Relaxed surfaces of PoSiGa2 (I-42d)

Miller indices refer to the conventional cell with roughly a = 6.0 Å, c = 11.9 Å. A slab's termination, or an adsorbate's site, needn't be the most stable one. Unless it was free, the lattice is the bulk crystal's, which may come from another functional.

A (110) slab (12 Ga, 6 Po and 6 Si atoms), relaxed in r2SCAN+rVV10:
24
Lattice="7.3193 0 0 -2.4273 6.9051 0 0 0 25.3924" pbc="T T F"
Si 6.14 3.277 7.015
Po 3.724 0.045 7.263
Ga -0.98 5.512 7.796
Ga 4.019 2.767 8.019
Ga 0.092 2.847 9.034
Si 2.349 3.535 9.534
Po 7.236 0.071 9.559
Ga 2.189 5.93 9.722
Ga 3.4 2.454 11.432
Si 3.578 0.062 11.621
Po 6.04 3.482 11.562
Ga -1.122 6.267 11.942
Ga 2.538 6.267 13.45
Si 7.238 0.062 13.771
Po 2.38 3.482 13.83
Ga -0.26 2.454 13.96
Ga -1.471 5.93 15.67
Po 3.577 0.071 15.833
Si 6.009 3.535 15.858
Ga 3.752 2.847 16.358
Ga 0.36 2.767 17.374
Ga 2.679 5.512 17.596
Po 0.064 0.045 18.13
Si 2.48 3.277 18.378

A (110) slab (24 Ga, 12 Po and 12 Si atoms), relaxed in r2SCAN+rVV10:
48
Lattice="8.4624 0 0 0 11.9447 0 0 0 26.9936" pbc="T T F"
Si 5.581 8.516 6.704
Po 2.802 8.674 6.923
Ga 4.826 10.393 7.882
Ga 1.527 4.054 8.503
Ga 6.421 7.178 8.59
Po 8.41 11.912 9.033
Ga 2.167 1.653 9.118
Po 4.036 5.623 9.184
Si 0.144 6.037 9.164
Si 4.206 0.271 9.269
Ga 2.029 7.599 9.369
Ga 6.226 1.412 9.859
Ga 4.013 10.559 11.096
Ga 8.249 4.687 11.163
Po 6.364 8.937 11.171
Si 2.12 9.072 11.276
Si 6.426 3.145 11.458
Ga 0.231 10.572 11.53
Po 2.087 3.049 11.591
Ga 4.488 4.526 11.668
Ga 2.412 7.489 13.066
Ga 6.683 1.667 13.352
Si 8.449 0.043 13.479
Po 4.269 0.174 13.467
Si 4.245 6.016 13.515
Po 8.425 6.146 13.527
Ga 6.011 7.639 13.641
Ga 1.819 1.517 13.928
Ga 8.205 10.498 15.325
Po 2.145 9.021 15.402
Ga 4.001 4.6 15.464
Si 6.267 9.118 15.536
Si 2.111 3.1 15.717
Po 6.329 2.965 15.822
Ga 4.445 10.659 15.831
Ga 0.218 4.586 15.897
Ga 6.468 7.384 17.135
Ga 2.202 1.627 17.625
Si 0.025 6.244 17.724
Si 4.088 0.065 17.83
Po 0.195 11.595 17.81
Ga 2.064 7.626 17.876
Po 4.284 5.94 17.961
Ga 6.272 1.206 18.403
Ga 2.704 10.027 18.491
Ga 7.868 4.421 19.112
Po 1.429 2.701 20.07
Si 7.113 2.544 20.29

A (101) slab (12 Ga, 6 Po and 6 Si atoms), relaxed in r2SCAN+rVV10 with the first 10 atoms held:
24
Lattice="5.9838 0 0 -2.9919 6.6799 0 0 0 29.3562" pbc="T T F"
Ga 1.496 6.168 11.506
Po 2.992 4 12.5
Ga 1.132 1.995 13.169
Po 0 6.67 13.838
Ga -1.496 4.502 14.831
Si 0 2.66 15.175
Ga 4.852 0.655 15.844
Si 2.992 5.33 16.513
Ga 1.496 3.487 16.856
Po 2.992 1.32 17.85
Po 0.089 0.038 7.091
Po 3.146 2.575 8.302
Ga 1.727 4.909 8.431
Ga 1.51 0.584 9.371
Si -0.091 5.346 9.891
Ga -1.159 3.258 10.42
Si 0.038 1.304 11.153
Ga -1.859 6.009 18.501
Po 0.008 3.976 19.289
Ga 4.378 1.808 20.244
Si 2.908 6.603 20.521
Ga 2.204 4.34 21.035
Ga 1.605 1.177 21.591
Si 3.285 2.613 22.298

A (102) slab (20 Ga, 10 Po and 10 Si atoms), relaxed in r2SCAN+rVV10:
40
Lattice="5.9838 0 0 0 16.9086 0 0 0 23.2682" pbc="T T F"
Si 0.082 8.562 7.042
Si 0.306 4.305 7.105
Po 5.953 12.635 7.219
Po 0.055 0.013 7.258
Ga 5.204 6.415 7.671
Ga 4.901 2.515 7.796
Ga 4.665 10.215 8.016
Ga 4.555 14.788 8.066
Ga 1.339 8.726 9.092
Po 2.895 6.371 9.381
Ga 0.941 4.327 9.457
Si 2.843 10.553 9.512
Ga 1.676 12.641 9.462
Po 2.841 2.137 9.579
Si 2.792 14.759 9.629
Ga 1.358 16.668 9.775
Ga 4.334 14.993 11.491
Ga 4.758 2.105 11.634
Si 5.849 4.247 11.615
Po 5.889 8.46 11.61
Ga 3.995 10.56 11.634
Po 5.889 12.66 11.658
Si 5.849 16.873 11.653
Ga 4.334 6.127 11.777
Ga 1.358 4.451 13.493
Si 2.792 6.361 13.639
Po 2.841 2.074 13.689
Ga 1.676 8.478 13.807
Si 2.843 10.567 13.756
Ga 0.941 16.793 13.811
Po 2.895 14.749 13.887
Ga 1.339 12.394 14.176
Ga 4.555 6.332 15.202
Ga 4.665 10.904 15.252
Ga 4.901 1.696 15.472
Ga 5.204 14.705 15.597
Po 0.055 4.198 16.01
Po 5.953 8.484 16.049
Si 0.082 12.558 16.226
Si 0.306 16.814 16.164

A (211) slab (16 Ga, 8 Po and 8 Si atoms), relaxed in r2SCAN+rVV10 with the first 13 atoms held:
32
Lattice="7.3193 0 0 -0.0187 11.1886 0 0 0 24.1014" pbc="T T F"
Ga 5.008 10.096 10.246
Po 6.087 5.592 10.414
Po 4.873 1.596 11.067
Ga 3.497 6.488 11.058
Ga 2.283 2.687 11.235
Si 3.641 8.788 11.72
Ga 1.348 9.49 11.729
Si 2.427 4.792 12.373
Ga 0.135 5.3 12.858
Po 1.214 0.796 13.025
Ga 5.943 1.692 13.669
Po 7.301 7.988 13.678
Ga 4.711 9.079 13.846
Si 4.664 2.495 7.033
Po 3.882 11.031 7.695
Ga 2.795 3.595 8.038
Po 2.745 6.393 8.256
Ga 1.415 0.197 8.726
Ga 6.029 3.052 8.974
Si 1.03 2.485 9.152
Ga 0.42 7.382 9.18
Si 0.023 9.666 9.68
Si 6.104 4.026 14.412
Ga 3.783 4.729 14.394
Si 4.746 0.028 14.995
Ga 2.385 0.368 15.683
Po 3.917 7.175 15.741
Ga 0.431 5.047 15.989
Ga 1.223 7.655 16.221
Po 2.512 3.214 16.448
Ga 6.554 10.58 16.361
Si 1.261 9.951 17.297
